Relaxed surfaces of Mg2WN3 (C2/c)

Miller indices refer to the conventional cell with roughly a = 9.6 Å, b = 6.2 Å, c = 5.5 Å, beta = 117.5°. A slab's termination, or an adsorbate's site, needn't be the most stable one. Unless it was free, the lattice is the bulk crystal's, which may come from another functional.

A (111) slab (16 Mg, 24 N and 8 W atoms), relaxed in r2SCAN with the first 24 atoms held:
48
Lattice="5.6712 0 0 1.2429 8.1116 0 0 0 25.1468" pbc="T T F"
N 0.787 2.769 10.446
W 2.456 1.417 10.511
Mg 4.765 4.109 10.536
Mg 1.397 6.845 10.493
N 4.098 0.031 10.551
N 3.19 5.612 10.614
N 1.329 0.161 11.52
N 3.48 2.692 11.456
Mg 1.905 4.196 11.535
Mg 5.273 1.459 11.577
N 5.883 5.536 11.624
W 4.214 6.887 11.559
N 4.122 6.921 13.523
Mg 1.186 0.149 13.612
Mg 3.489 2.886 13.57
N 1.762 4.184 13.627
W 5.791 5.569 13.588
N 5.282 1.653 13.691
N 1.144 6.844 14.532
Mg 3.997 0.236 14.611
W 0.635 2.928 14.635
N 4.664 4.314 14.596
N 2.304 1.576 14.701
Mg 2.937 5.611 14.654
N 4.415 6.725 7.366
Mg 2.664 8.07 7.415
N 5.499 1.517 7.516
Mg 3.745 2.775 7.459
N 1.893 4.012 7.586
W 5.827 5.583 7.646
Mg 4.269 0.123 8.422
N 1.444 6.748 8.388
N 2.543 1.378 8.492
W 0.944 2.675 8.48
N 4.9 4.118 8.455
Mg 3.106 5.438 8.472
N 3.862 0.227 16.691
W 2.146 1.67 16.667
N 0.548 2.967 16.655
Mg 4.493 4.222 16.724
Mg 1.228 7.019 16.675
N 2.889 5.709 16.758
W 4.178 6.874 17.501
N 1.198 0.333 17.561
N 3.263 2.828 17.631
Mg 5.017 1.57 17.688
Mg 1.67 4.387 17.732
N 5.59 5.731 17.781

A (110) slab (12 Mg, 18 N and 6 W atoms), relaxed in r2SCAN with the first 12 atoms held:
36
Lattice="5.433 0 0 2.1838 5.2339 0 0 0 28.8281" pbc="T T F"
Mg 3.016 1.425 12.347
N 6.259 4.825 12.489
Mg 5.732 0.841 13.15
N 4.594 2.601 13.24
N 1.877 2.054 13.992
W 6.259 3.715 14.018
W 3.542 3.139 14.811
N 2.49 4.8 14.836
N 5.207 4.254 15.588
Mg 1.884 0.779 15.678
N 3.542 2.029 16.339
Mg 4.601 0.196 16.481
Mg 3.042 5.133 7.543
N 3.958 3.379 7.599
N 2.33 1.02 8.212
Mg 5.56 4.491 8.367
N 4.983 0.495 8.943
W 3.843 2.131 8.911
W 1.411 1.634 9.872
N 5.701 3.142 9.872
N 2.98 2.685 10.65
Mg 1.875 4.473 10.687
N 1.362 0.415 11.333
Mg 4.578 3.801 11.51
Mg 5.222 3.053 17.318
N 0.822 1.205 17.495
Mg 2.492 2.381 18.141
N 6.82 4.169 18.178
N 4.1 3.712 18.956
W 2.956 5.22 18.957
N 2.633 1.126 19.885
W 5.958 4.723 19.917
Mg 4.241 2.363 20.461
N 5.287 0.601 20.616
N 5.843 3.475 21.229
Mg 1.326 1.721 21.285

A (011) slab (24 Mg, 36 N and 12 W atoms), relaxed in r2SCAN with the first 32 atoms held:
72
Lattice="8.2063 0 0 2.8915 9.0808 0 0 0 26.8293" pbc="T T F"
N 8.768 5.475 11.086
N 8.242 8.575 11.129
W 4.511 5.524 11.213
Mg 4.12 8.546 11.168
W 6.434 1.218 11.818
N 2.176 1.267 11.946
N 5.594 7.248 11.903
Mg 9.716 7.277 11.863
N 7.845 0.007 12.454
N 7.555 2.929 12.477
Mg 3.423 2.973 12.476
Mg 6.662 9.043 12.454
N 5.018 1.669 12.985
N 4.491 4.769 13.028
W 0.76 1.718 13.112
Mg 8.576 4.74 13.067
W 5.575 6.492 13.717
N 1.843 3.441 13.802
Mg 5.966 3.47 13.762
N 9.523 6.541 13.845
Mg 2.912 5.237 14.353
N 6.987 5.281 14.353
N 6.696 8.203 14.376
Mg 10.77 8.247 14.375
N 0.741 0.962 14.927
N 4.159 6.943 14.884
Mg 4.825 0.933 14.966
W 8.108 6.992 15.011
W 1.824 2.686 15.616
N 5.773 2.735 15.744
Mg 5.107 8.744 15.661
N 9.191 8.715 15.701
Mg 8.715 7.131 7.625
N 1.879 5.843 8.221
W 3.056 0.013 8.268
N 9.703 8.871 8.26
N 3.989 1.609 8.55
N 7.057 7.665 8.578
Mg 8.06 1.496 8.712
Mg 2.998 7.499 8.77
N 1.401 0.108 9.115
Mg 4.896 3.341 9.307
N 9.045 3.257 9.267
W 5.484 0.37 9.401
W 1.738 4.823 9.751
Mg 2.344 2.058 10.022
N 6.403 2.075 9.99
N 5.864 5.016 10.063
N 3.309 3.888 10.524
Mg 7.119 6.746 10.467
Mg 7.449 3.784 10.571
N 3.138 6.704 10.651
N 3.196 1.505 16.178
N 3.026 4.322 16.306
Mg 7.092 4.425 16.258
Mg 7.422 1.464 16.363
N 8.677 3.193 16.767
N 8.138 6.134 16.839
Mg 3.991 6.152 16.807
W 4.597 3.387 17.079
W 9.058 7.84 17.428
Mg 9.645 4.869 17.522
N 5.496 4.953 17.563
N 4.934 8.102 17.715
Mg 3.337 0.711 18.06
Mg 6.481 6.714 18.117
N 7.484 0.545 18.251
N 2.346 6.6 18.279
N 4.456 2.367 18.609
W 3.279 8.197 18.561
N 7.73 8.419 18.57
Mg 5.826 1.079 19.205

A (221) slab (24 Mg, 36 N and 12 W atoms), relaxed in r2SCAN with the first 28 atoms held:
72
Lattice="5.6712 0 0 -0.8492 12.4569 0 0 0 26.8536" pbc="T T F"
Mg 3.181 5.117 11.284
N 1.097 9.379 11.376
N 1.388 6.342 11.471
Mg -0.695 10.604 11.563
Mg -0.187 7.779 11.918
N 3.249 11.847 11.94
W 2.456 0.743 12.244
N 3.791 9.056 12.336
N 0.787 2.069 12.514
W 2.122 10.381 12.607
Mg 4.765 3.345 12.932
N 0.48 11.734 12.911
Mg 5.273 0.52 13.287
N 3.19 4.783 13.38
N 3.48 1.745 13.474
Mg 1.397 6.008 13.567
Mg 1.905 3.183 13.922
N -0.33 7.251 13.943
W 3.699 8.603 14.247
N 0.212 4.459 14.339
N 2.03 9.929 14.518
W 4.214 5.785 14.61
N 2.572 7.138 14.914
Mg 0.337 11.206 14.935
Mg 0.845 8.381 15.29
N 5.282 0.186 15.383
N 4.723 9.606 15.477
Mg 3.489 1.411 15.57
N 3.208 6.297 7.349
Mg 1.518 7.529 7.575
Mg 2.053 4.822 7.94
N -0.335 8.588 8.01
N 0.356 5.836 8.328
W 4.449 7.009 8.499
W 3.668 10.093 8.509
N 2.283 11.307 8.541
N 2.699 8.509 8.906
Mg 1.42 0.116 8.957
Mg 0.945 9.76 9.247
N 5.519 1.625 9.386
N -0.673 11.054 9.495
Mg 3.757 2.745 9.701
N 2.055 3.989 9.772
Mg 4.272 -0.001 9.916
W 0.409 5.311 10.263
N 2.523 1.227 10.354
N 4.357 6.631 10.431
W 0.847 2.613 10.608
Mg 2.674 7.99 10.888
N 4.885 3.894 10.961
N 1.785 2.633 15.893
Mg 3.147 10.995 15.966
W 0.151 3.915 16.245
N 1.464 12.353 16.423
N 4.147 5.301 16.499
W 0.59 1.217 16.59
Mg 2.398 6.529 16.938
N 4.615 2.539 17.082
Mg 2.912 3.783 17.153
N 0.823 7.931 17.358
N 1.151 4.902 17.468
Mg 4.876 9.225 17.606
Mg -0.421 6.412 17.897
N 3.122 10.476 17.948
N 3.537 7.678 18.313
W 2.152 8.892 18.345
W 1.372 11.976 18.355
N 0.642 0.692 18.526
N 0.484 10.397 18.843
Mg 4.617 1.706 18.913
Mg 4.303 11.455 19.278
N 3.462 0.231 19.505

A (311) slab (24 Mg, 36 N and 12 W atoms), relaxed in r2SCAN with the first 28 atoms held:
72
Lattice="8.2063 0 0 2.738 8.8268 0 0 0 26.4349" pbc="T T F"
N 3.252 4.487 11.221
Mg 7.327 4.521 11.25
N 2.684 7.494 11.306
Mg 6.816 7.461 11.277
W 1.067 0.4 11.908
Mg 4.273 6.251 11.939
N 5.325 0.28 11.973
N 8.396 6.248 11.988
N 2.151 2.161 12.493
Mg 6.273 2.158 12.542
N 5.221 8.129 12.508
W 9.479 8.009 12.573
Mg 3.73 0.948 13.204
N 7.862 0.915 13.175
Mg 3.219 3.888 13.231
N 7.294 3.922 13.26
N 4.799 2.676 13.942
Mg 8.883 2.679 13.893
N 4.466 5.534 13.927
W 8.415 5.654 13.862
N 9.498 7.415 14.447
W 5.882 4.437 14.527
N 1.624 4.557 14.462
Mg 5.414 7.412 14.496
N 7.003 6.169 15.129
N 3.697 0.349 15.214
Mg 7.828 0.316 15.185
Mg 2.871 6.202 15.158
Mg 3.245 6.082 7.366
N 7.242 6.056 7.621
Mg 8.728 4.828 8.112
N 4.469 7.574 8.077
N 4.553 4.769 8.226
W 8.449 7.717 8.294
N 6.651 0.462 8.606
N 9.863 6.433 8.57
Mg 2.633 0.486 8.695
W 5.737 6.301 8.665
N 3.537 2.197 9.35
Mg 2.842 8.121 9.283
N 6.909 8.101 9.323
Mg 7.639 2.137 9.431
N 8.892 3.831 9.892
W 4.535 3.853 9.881
Mg 5.146 1.031 10.009
N 1.072 1.005 10.062
N 5.764 5.744 10.504
W 2.151 2.813 10.618
N 6.052 2.878 10.56
Mg 9.892 5.769 10.571
W 4.798 2.024 15.817
N 0.898 1.958 15.875
N 3.923 7.919 15.931
Mg 8.002 7.894 15.864
Mg 1.803 3.805 16.426
N 5.877 3.831 16.373
N 6.264 1.006 16.543
W 2.414 0.983 16.554
Mg 7.517 2.7 17.004
N 3.412 2.64 17.085
N 2.778 5.562 17.112
Mg 6.846 5.542 17.152
Mg 4.316 4.35 17.74
N 8.505 4.374 17.828
W 3.951 7.362 17.77
N 8.03 7.23 17.865
W 9.444 5.947 18.141
N 2.396 0.067 18.209
Mg 6.428 0.009 18.323
N 5.219 6.089 18.358
N 2.445 7.608 18.814
Mg 6.443 7.581 19.069

A (11-1) slab (12 Mg, 18 N and 6 W atoms), relaxed in r2SCAN with the first 16 atoms held:
36
Lattice="5.6712 0 0 0.2441 6.1556 0 0 0 26.9568" pbc="T T F"
Mg 0.384 1.976 11.424
N 3.296 5.039 11.402
Mg 3.195 0.975 11.479
N 0.527 4.067 11.501
N 1.502 0.843 12.816
Mg 4.471 3.969 12.796
W 1.654 5.035 12.788
N 4.48 1.85 12.924
N 2.679 4.051 14.033
N 5.656 5.058 14.141
W 5.504 0.866 14.169
Mg 2.687 1.933 14.16
N 0.96 1.834 15.455
Mg 1.103 3.925 15.533
Mg 3.963 4.927 15.478
N 3.862 0.862 15.555
N 2.655 1.19 7.496
Mg 2.879 5.337 7.592
Mg 0.872 0.982 8.735
N 3.858 3.992 8.659
N 1.229 5.106 8.838
W 3.469 2.104 8.856
N 4.781 1.132 9.824
Mg 5.054 5.066 9.942
N 2.005 2.074 10.135
W 2.164 4.125 10.105
N 5.153 3.827 16.822
W 4.995 1.776 16.852
Mg 2.104 0.835 17.015
N 2.377 4.769 17.133
N 0.258 0.795 18.118
W 3.69 3.797 18.101
Mg 0.615 4.919 18.222
N 3.3 1.909 18.298
Mg 4.279 0.565 19.365
N 4.503 4.712 19.461

A (311) slab (24 Mg, 36 N and 12 W atoms), relaxed in r2SCAN with the first 36 atoms held:
72
Lattice="8.2063 0 0 2.738 8.8268 0 0 0 28.9214" pbc="T T F"
N 2.151 2.161 11.783
Mg 6.273 2.158 11.832
N 5.221 8.129 11.797
W 9.479 8.009 11.863
Mg 3.73 0.948 12.493
N 7.862 0.915 12.465
Mg 3.219 3.888 12.521
N 7.294 3.922 12.549
N 4.799 2.676 13.231
Mg 8.883 2.679 13.182
N 4.466 5.534 13.217
W 8.415 5.654 13.151
N 9.498 7.415 13.737
W 5.882 4.437 13.817
N 1.624 4.557 13.751
Mg 5.414 7.412 13.786
Mg 2.871 6.202 14.447
N 7.003 6.169 14.418
N 3.697 0.349 14.503
Mg 7.828 0.316 14.474
W 4.818 2.081 15.105
Mg 8.024 7.933 15.136
N 0.869 1.962 15.17
N 3.94 7.93 15.185
N 6.233 0.984 15.705
Mg 1.817 3.84 15.739
N 5.901 3.843 15.69
W 2.285 0.864 15.77
N 3.406 2.596 16.372
Mg 7.481 2.63 16.401
Mg 6.969 5.57 16.428
N 2.838 5.604 16.457
Mg 4.427 4.361 17.09
N 8.549 4.357 17.138
N 8.217 7.216 17.124
W 3.959 7.336 17.058
Mg 7.856 2.48 8.625
N 3.642 2.458 8.884
N 9.082 3.976 9.325
Mg 5.133 1.232 9.364
N 0.96 1.175 9.494
W 4.854 4.122 9.54
N 6.264 2.841 9.826
N 5.791 5.696 9.845
W 2.14 2.712 9.931
Mg 1.781 5.723 9.932
Mg 7.452 4.529 10.529
N 3.314 4.512 10.571
N 2.691 7.437 10.607
Mg 6.785 7.377 10.66
N 5.292 0.24 11.145
W 0.942 0.267 11.149
N 8.424 6.238 11.28
Mg 4.299 6.274 11.25
N 2.275 0.28 17.641
Mg 6.401 0.244 17.671
N 5.408 6.278 17.776
W 9.758 6.252 17.772
N 2.54 7.908 18.315
Mg 6.653 7.968 18.262
Mg 3.247 1.989 18.392
N 7.386 2.006 18.351
Mg 0.713 0.795 18.989
W 8.56 3.806 18.991
N 4.909 0.822 19.076
N 4.435 3.677 19.095
W 5.846 2.397 19.381
N 9.74 5.343 19.428
N 1.618 2.542 19.597
Mg 5.567 5.286 19.558
N 7.058 4.06 20.037
Mg 2.844 4.038 20.296

A (112) slab (24 Mg, 36 N and 12 W atoms), relaxed in r2SCAN with the first 28 atoms held:
72
Lattice="5.6712 0 0 -1.0933 12.6438 0 0 0 26.8983" pbc="T T F"
Mg 4.521 6.296 11.317
N 2.328 10.575 11.258
N 0.543 4.975 11.557
W 3.97 9.24 11.634
W 2.212 3.679 11.948
N -0.032 7.945 12.026
N 3.854 2.345 12.324
Mg 1.661 6.623 12.265
Mg -0.09 1.072 12.584
N 3.236 5.146 12.555
Mg 5.029 3.979 12.972
N 0.609 12.549 13.001
N 1.085 2.707 13.232
Mg 2.185 11.072 13.291
N 3.878 9.75 13.53
W 2.727 1.372 13.608
W -0.124 8.455 13.922
N 4.396 0.077 13.999
Mg -0.675 11.399 14.239
N 1.518 7.121 14.298
N 0.9 9.922 14.528
Mg 3.245 5.848 14.557
Mg 2.692 8.755 14.946
N 5.037 4.682 14.975
N 4.42 7.483 15.205
Mg 0.942 3.204 15.264
N 2.635 1.883 15.504
W 0.39 6.148 15.581
Mg 2.675 9.414 7.419
N 4.233 8.121 7.681
W -0.006 7.098 8.214
N 3.528 11.037 8.226
N 1.632 5.599 8.531
N 1.237 8.558 8.502
Mg -0.499 9.833 8.486
Mg 3.485 4.291 8.684
Mg 2.913 7.14 9.01
N 5.226 3.057 9.07
N 4.67 5.81 9.276
Mg 1.074 1.533 9.375
N 2.745 0.226 9.611
W 0.66 4.453 9.679
W 3.113 11.764 9.863
N 2.268 3.181 9.994
Mg 3.95 1.908 10.25
N -0.598 10.203 10.505
N 5.474 0.382 10.551
Mg 1.16 8.939 10.593
N 2.927 7.773 11.04
Mg 0.46 11.865 11.025
W 4.388 0.574 15.896
N 2.062 4.858 15.961
Mg 3.728 3.529 16.273
N -0.782 11.997 16.276
N 5.332 2.095 16.522
Mg 0.953 10.614 16.549
N 2.575 9.315 16.987
N 2.26 12.174 17.012
Mg 1.581 0.847 17.069
Mg 4.175 7.879 17.27
W 3.882 10.624 17.329
N 0.134 6.609 17.556
W 1.754 5.452 17.83
N -0.369 9.597 17.88
Mg 1.305 8.31 18.205
N 3.629 3.811 18.416
N 2.899 6.728 18.443
Mg 5.239 2.559 18.528
N 1.402 1.714 18.919
Mg 4.618 5.533 18.93
W 2.095 3.293 19.365
N 0.711 4.567 19.416

A (312) slab (28 Mg, 42 N and 14 W atoms), relaxed in r2SCAN with the first 32 atoms held:
84
Lattice="9.2417 0 0 0.6709 10.3617 0 0 0 25.235" pbc="T T F"
N 6.902 4.375 10.699
Mg 0.96 7.871 10.796
Mg 4.915 3.596 11.035
N 8.26 6.897 10.972
Mg 6.186 6.288 11.244
N 2.84 2.986 11.307
Mg 0.899 2.012 11.483
N 4.198 5.509 11.58
N 8.174 1.176 11.804
W 2.212 4.709 11.761
W 6.171 0.422 11.996
N 9.45 3.955 11.954
N 4.856 9.983 12.177
Mg 7.484 3.118 12.274
N 5.543 2.144 12.45
Mg 2.868 9.204 12.513
Mg 3.468 1.535 12.722
N 0.794 8.595 12.785
Mg 8.094 7.621 12.961
N 1.481 0.756 13.058
W 9.407 10.317 13.239
N 6.128 6.784 13.281
N 7.404 9.563 13.432
W 4.125 6.03 13.474
N 2.138 5.23 13.655
Mg 5.437 8.727 13.752
N 3.496 7.753 13.928
Mg 9.393 4.451 13.991
Mg 1.422 7.143 14.2
N 7.318 3.842 14.263
Mg 5.377 2.868 14.439
N 8.676 6.364 14.536
N 6.115 4.938 7.484
N 2.382 3.46 7.634
W 4.083 4.211 7.748
Mg 5.416 6.77 7.899
Mg 0.38 2.708 7.989
N 3.572 5.982 8.093
Mg 1.612 5.353 8.315
N 7.489 2.174 8.363
Mg 5.595 1.251 8.631
N 8.967 4.64 8.599
W 7.093 3.969 8.742
N 3.659 0.291 9.027
N 4.84 3.096 9.049
N 9.663 9.131 9.211
Mg 2.901 2.2 9.305
W 2.08 9.918 9.281
N 0.983 1.37 9.457
Mg 7.69 8.362 9.602
Mg 8.171 0.741 9.716
N 5.654 7.717 9.678
Mg 3.576 6.755 9.997
N 6.933 10.226 10.079
W 4.97 9.478 10.277
N 1.623 5.899 10.353
W 8.823 5.167 10.538
N 3.012 8.672 10.482
W 6.755 5.572 14.697
N 3.325 2.067 14.753
N 4.714 4.84 14.882
W 1.366 1.261 14.958
N 8.646 0.513 15.156
Mg 2.761 3.984 15.238
Mg 7.407 9.998 15.519
Mg 7.888 2.377 15.633
N 0.683 3.022 15.557
N 5.353 9.369 15.778
Mg 3.435 8.539 15.93
W 4.256 0.821 15.954
N 5.916 1.608 16.024
N 2.007 0.086 16.208
N 1.497 7.643 16.186
W 8.485 6.77 16.493
N 6.612 6.099 16.636
Mg 0.742 9.488 16.604
Mg 4.725 5.386 16.92
N 8.089 8.565 16.872
N 2.764 4.757 17.142
Mg 5.957 8.031 17.246
Mg 0.92 3.969 17.336
W 2.254 6.528 17.488
N 3.954 7.279 17.601
N 9.464 5.801 17.751

A (101) slab (24 Mg, 36 N and 12 W atoms), relaxed in r2SCAN with the first 24 atoms held:
72
Lattice="6.1503 0 0 0 12.9537 0 0 0 23.7425" pbc="T T F"
N 5.686 3.487 10.923
N 3.54 9.964 10.923
N 3.771 1.339 10.983
W 5.66 1.339 10.983
Mg 3.571 3.508 10.959
Mg 5.654 5.646 11.008
N 3.54 5.668 11.044
W 3.565 7.816 10.983
N 5.454 7.816 10.983
Mg 5.654 9.985 10.959
Mg 3.571 12.123 11.008
N 5.686 12.144 11.044
N 0.465 1.431 12.699
Mg 2.579 1.453 12.735
Mg 0.496 7.93 12.735
N 2.61 7.908 12.699
Mg 0.496 3.591 12.784
N 2.61 3.612 12.82
N 0.696 5.76 12.759
W 2.585 5.76 12.759
N 0.465 10.089 12.82
Mg 2.579 10.067 12.784
W 0.49 12.237 12.759
N 2.379 12.237 12.759
N 3.557 1.187 7.307
N 5.669 7.664 7.307
Mg 3.608 3.405 7.435
N 3.657 5.59 7.359
Mg 5.617 9.882 7.435
N 5.568 12.067 7.359
Mg 5.693 1.307 7.454
W 5.462 5.848 7.547
Mg 3.532 7.784 7.454
W 3.764 12.325 7.547
N 5.704 3.408 7.609
N 3.522 9.885 7.609
Mg 2.591 1.318 9.229
N 2.423 3.437 9.17
W 0.494 3.553 9.197
N 0.484 5.539 9.17
Mg 2.607 5.607 9.151
Mg 0.484 7.794 9.229
N 0.652 9.913 9.17
W 2.581 10.029 9.197
N 2.591 12.016 9.17
Mg 0.469 12.084 9.151
N 0.514 1.318 9.333
N 2.561 7.795 9.333
N 3.589 5.781 14.409
N 5.636 12.258 14.409
W 3.569 3.546 14.546
Mg 5.667 5.781 14.514
W 5.656 10.023 14.546
Mg 3.559 12.258 14.514
Mg 5.682 1.492 14.591
N 3.559 1.56 14.572
N 5.498 3.662 14.573
Mg 3.544 7.968 14.591
N 5.666 8.037 14.572
N 3.727 10.139 14.573
N 2.628 3.69 16.133
N 0.447 10.167 16.133
W 2.387 1.251 16.196
W 0.688 7.728 16.196
Mg 0.533 3.694 16.307
Mg 2.618 5.792 16.288
Mg 2.542 10.171 16.307
Mg 0.457 12.269 16.288
N 0.582 1.509 16.383
N 0.482 5.912 16.436
N 2.493 7.985 16.383
N 2.594 12.389 16.436
